Relaxed surfaces of Fe7Pd3 (C2/m)

Miller indices refer to the conventional cell with roughly a = 8.2 Å, b = 8.2 Å, c = 8.0 Å, beta = 104.8°. A slab's termination, or an adsorbate's site, needn't be the most stable one. Unless it was free, the lattice is the bulk crystal's, which may come from another functional.

A (001) slab (28 Fe and 12 Pd atoms, net moment 82.4 μB), relaxed in RPBE:
40
Lattice="5.8537 0 0 -0.0212 5.8537 0 0 0 28.1966" pbc="T T F"
Pd 1.465 1.455 7.137
Pd 4.383 4.383 7.137
Pd 4.393 1.455 7.151
Fe 1.458 4.38 7.361
Fe 0.005 2.928 8.714
Fe 2.917 2.926 8.711
Fe -0.004 5.836 8.716
Fe 2.904 5.838 8.714
Fe 1.46 1.452 10.154
Fe 4.397 1.452 10.167
Fe 1.451 4.386 10.174
Fe 4.385 4.388 10.154
Fe 0.014 2.938 11.586
Fe 2.902 2.941 11.551
Fe 0.008 5.825 11.605
Fe 2.894 5.829 11.586
Pd 1.503 1.501 13.163
Pd 4.375 1.473 13.159
Pd 4.337 4.345 13.163
Fe 1.456 4.381 13.183
Fe 2.928 2.915 15.014
Pd 0.047 2.952 15.034
Pd 0.009 5.824 15.038
Pd 2.881 5.796 15.034
Fe 1.49 1.467 16.611
Fe 4.376 1.472 16.591
Fe 1.482 4.356 16.646
Fe 4.371 4.358 16.611
Fe -0.001 2.909 18.043
Fe 2.933 2.91 18.023
Fe -0.012 5.845 18.029
Fe 2.924 5.844 18.043
Fe 1.48 1.459 19.482
Fe 4.388 1.46 19.481
Fe 1.467 4.371 19.485
Fe 4.379 4.368 19.482
Fe 2.926 2.917 20.836
Pd -0.009 5.841 21.045
Pd 0.001 2.914 21.06
Pd 2.919 5.842 21.06

A (001) slab with O added as an adsorbate (56 Fe, 1 O and 24 Pd atoms, net moment 165.3 μB), relaxed in RPBE with the first 40 atoms held:
81
Lattice="5.8325 5.8537 0 -5.8749 5.8537 0 0 0 28.1966" pbc="T T F"
Pd -1.461 1.455 5.901
Pd -1.471 4.383 5.887
Pd -4.41 7.309 5.887
Pd -1.482 7.309 5.901
Pd 1.444 7.309 5.887
Pd -1.492 10.237 5.887
Fe -4.396 4.38 6.111
Fe 1.458 4.38 6.111
Fe -2.937 2.926 7.461
Fe 0.005 2.928 7.464
Fe -5.858 5.836 7.466
Fe -2.949 5.838 7.464
Fe -0.004 5.836 7.466
Fe 2.904 5.838 7.464
Fe -2.958 8.78 7.461
Fe -0.016 8.782 7.464
Fe -1.457 1.452 8.917
Fe -4.402 4.386 8.924
Fe -1.468 4.388 8.904
Fe 1.451 4.386 8.924
Fe -4.415 7.306 8.904
Fe -1.478 7.305 8.917
Fe 1.439 7.306 8.904
Fe -1.49 10.242 8.904
Fe -2.951 2.941 10.301
Fe 0.014 2.938 10.336
Fe 2.902 2.941 10.301
Fe -2.959 5.829 10.336
Fe 2.894 5.829 10.336
Fe -0.007 8.792 10.336
Fe -5.846 5.825 10.355
Fe 0.008 5.825 10.355
Pd -1.478 1.473 11.909
Pd -1.516 4.345 11.913
Fe -4.397 4.381 11.933
Fe 1.456 4.381 11.933
Pd -1.5 7.327 11.909
Pd -4.372 7.354 11.913
Pd 1.482 7.354 11.913
Pd -1.537 10.199 11.913
Fe -2.922 2.912 13.773
Pd 0.045 2.947 13.786
Pd -5.843 5.822 13.792
Pd -2.968 5.788 13.788
Pd 0.011 5.821 13.793
Pd 2.885 5.798 13.786
Fe -2.947 8.769 13.766
Pd 0.034 8.801 13.788
Fe -1.496 7.323 15.337
Fe -1.478 1.473 15.366
Fe -1.477 4.345 15.377
Fe -4.368 4.352 15.402
Fe 1.479 4.359 15.393
Fe -4.384 7.317 15.361
Fe 1.482 7.315 15.377
Fe -1.5 10.211 15.361
Fe 0 0 16.788
Fe -2.914 2.903 16.816
Fe -0.007 2.89 16.811
Fe -2.915 5.835 16.791
Fe -0.007 5.839 16.784
Fe 2.942 5.85 16.811
Fe -0.013 8.748 16.791
Fe -2.941 8.763 16.764
Fe -4.406 4.391 18.191
Fe 1.467 4.371 18.199
Fe -4.377 7.29 18.209
Fe -1.488 7.315 18.22
Fe -1.473 10.204 18.209
Fe -1.467 4.356 18.256
Fe 1.472 7.305 18.256
Fe -1.468 1.463 18.36
Fe 2.908 2.935 19.591
Fe -3.046 3.035 19.74
Pd -5.784 5.763 19.804
Pd -2.912 5.849 19.82
Pd -0.011 5.843 19.792
Pd -0.027 8.744 19.82
Pd 0.175 2.928 19.858
Pd 2.905 5.668 19.858
O -1.813 1.807 20.336

A (001) slab with O added as an adsorbate (56 Fe, 1 O and 24 Pd atoms, net moment 160 μB), relaxed in RPBE with the first 40 atoms held:
81
Lattice="5.8325 5.8537 0 -5.8749 5.8537 0 0 0 28.1966" pbc="T T F"
Pd -1.461 1.455 5.901
Pd -1.471 4.383 5.887
Pd -4.41 7.309 5.887
Pd -1.482 7.309 5.901
Pd 1.444 7.309 5.887
Pd -1.492 10.237 5.887
Fe -4.396 4.38 6.111
Fe 1.458 4.38 6.111
Fe -2.937 2.926 7.461
Fe 0.005 2.928 7.464
Fe -5.858 5.836 7.466
Fe -2.949 5.838 7.464
Fe -0.004 5.836 7.466
Fe 2.904 5.838 7.464
Fe -2.958 8.78 7.461
Fe -0.016 8.782 7.464
Fe -1.457 1.452 8.917
Fe -4.402 4.386 8.924
Fe -1.468 4.388 8.904
Fe 1.451 4.386 8.924
Fe -4.415 7.306 8.904
Fe -1.478 7.305 8.917
Fe 1.439 7.306 8.904
Fe -1.49 10.242 8.904
Fe -2.951 2.941 10.301
Fe 0.014 2.938 10.336
Fe 2.902 2.941 10.301
Fe -2.959 5.829 10.336
Fe 2.894 5.829 10.336
Fe -0.007 8.792 10.336
Fe -5.846 5.825 10.355
Fe 0.008 5.825 10.355
Pd -1.478 1.473 11.909
Pd -1.516 4.345 11.913
Fe -4.397 4.381 11.933
Fe 1.456 4.381 11.933
Pd -1.5 7.327 11.909
Pd -4.372 7.354 11.913
Pd 1.482 7.354 11.913
Pd -1.537 10.199 11.913
Fe -2.924 2.914 13.774
Pd 0.049 2.951 13.784
Pd -5.845 5.824 13.794
Pd -2.973 5.796 13.783
Pd 0.009 5.824 13.793
Pd 2.882 5.794 13.784
Fe -2.945 8.767 13.769
Pd 0.026 8.806 13.783
Fe -1.477 1.471 15.341
Fe -4.372 4.356 15.394
Fe -1.483 4.358 15.359
Fe 1.485 4.353 15.404
Fe -4.381 7.324 15.372
Fe -1.501 7.328 15.353
Fe 1.469 7.32 15.359
Fe -1.507 10.208 15.372
Fe -2.921 2.91 16.772
Fe 0.009 2.908 16.796
Fe -5.865 5.843 16.785
Fe -0.011 5.844 16.784
Fe 2.925 5.835 16.796
Fe -2.929 5.853 16.796
Fe -2.943 8.765 16.799
Fe -0.031 8.762 16.796
Fe -1.463 1.458 18.225
Fe -4.387 4.371 18.228
Fe -1.471 4.37 18.225
Fe 1.474 4.364 18.232
Fe -4.389 7.317 18.228
Fe -1.489 7.317 18.226
Fe 1.457 7.309 18.225
Fe -1.5 10.216 18.228
Fe -2.926 2.916 19.59
Fe -2.947 8.769 19.744
Pd -0.004 2.913 19.812
Pd -5.861 5.84 19.784
Pd -2.933 5.832 19.812
Pd -0.008 5.84 19.785
Pd 2.92 5.847 19.812
Pd -0.01 8.766 19.812
O -2.94 8.762 21.358

A (001) slab (56 Fe and 24 Pd atoms, net moment 165.8 μB), relaxed in RPBE with the first 40 atoms held:
80
Lattice="5.8325 5.8537 0 -5.8749 5.8537 0 0 0 28.1966" pbc="T T F"
Pd -1.461 1.455 5.901
Pd -1.471 4.383 5.887
Pd -4.41 7.309 5.887
Pd -1.482 7.309 5.901
Pd 1.444 7.309 5.887
Pd -1.492 10.237 5.887
Fe -4.396 4.38 6.111
Fe 1.458 4.38 6.111
Fe -2.937 2.926 7.461
Fe 0.005 2.928 7.464
Fe -5.858 5.836 7.466
Fe -2.949 5.838 7.464
Fe -0.004 5.836 7.466
Fe 2.904 5.838 7.464
Fe -2.958 8.78 7.461
Fe -0.016 8.782 7.464
Fe -1.457 1.452 8.917
Fe -4.402 4.386 8.924
Fe -1.468 4.388 8.904
Fe 1.451 4.386 8.924
Fe -4.415 7.306 8.904
Fe -1.478 7.305 8.917
Fe 1.439 7.306 8.904
Fe -1.49 10.242 8.904
Fe -2.951 2.941 10.301
Fe 0.014 2.938 10.336
Fe 2.902 2.941 10.301
Fe -2.959 5.829 10.336
Fe 2.894 5.829 10.336
Fe -0.007 8.792 10.336
Fe -5.846 5.825 10.355
Fe 0.008 5.825 10.355
Pd -1.478 1.473 11.909
Pd -1.516 4.345 11.913
Fe -4.397 4.381 11.933
Fe 1.456 4.381 11.933
Pd -1.5 7.327 11.909
Pd -4.372 7.354 11.913
Pd 1.482 7.354 11.913
Pd -1.537 10.199 11.913
Fe -2.925 2.914 13.765
Pd 0.046 2.95 13.788
Pd -2.973 5.794 13.788
Pd 0.009 5.822 13.792
Pd 2.881 5.795 13.788
Fe -2.947 8.767 13.765
Pd 0.026 8.804 13.788
Pd -0.013 11.676 13.792
Fe -1.499 7.324 15.345
Fe 4.354 7.324 15.346
Fe -1.484 4.357 15.366
Fe 1.481 4.355 15.4
Fe -4.386 7.319 15.366
Fe 1.468 7.32 15.367
Fe -1.505 10.211 15.365
Fe 1.46 10.208 15.401
Fe -0.002 2.907 16.799
Fe -2.931 5.843 16.799
Fe -0.013 5.843 16.785
Fe 2.923 5.842 16.799
Fe -2.944 8.762 16.779
Fe -0.024 8.76 16.799
Fe 2.911 8.762 16.78
Fe -0.035 11.696 16.785
Fe -1.476 4.367 18.241
Fe 1.464 4.369 18.244
Fe -4.397 7.31 18.241
Fe -1.488 7.31 18.239
Fe 1.457 7.311 18.242
Fe 4.366 7.312 18.241
Fe -1.496 10.221 18.24
Fe 1.445 10.222 18.245
Fe -2.95 8.769 19.596
Fe 2.904 8.77 19.599
Pd 0.001 2.911 19.821
Pd -2.936 5.841 19.821
Pd -0.01 5.839 19.806
Pd 2.917 5.837 19.82
Pd -0.024 8.765 19.82
Pd -0.032 11.692 19.805
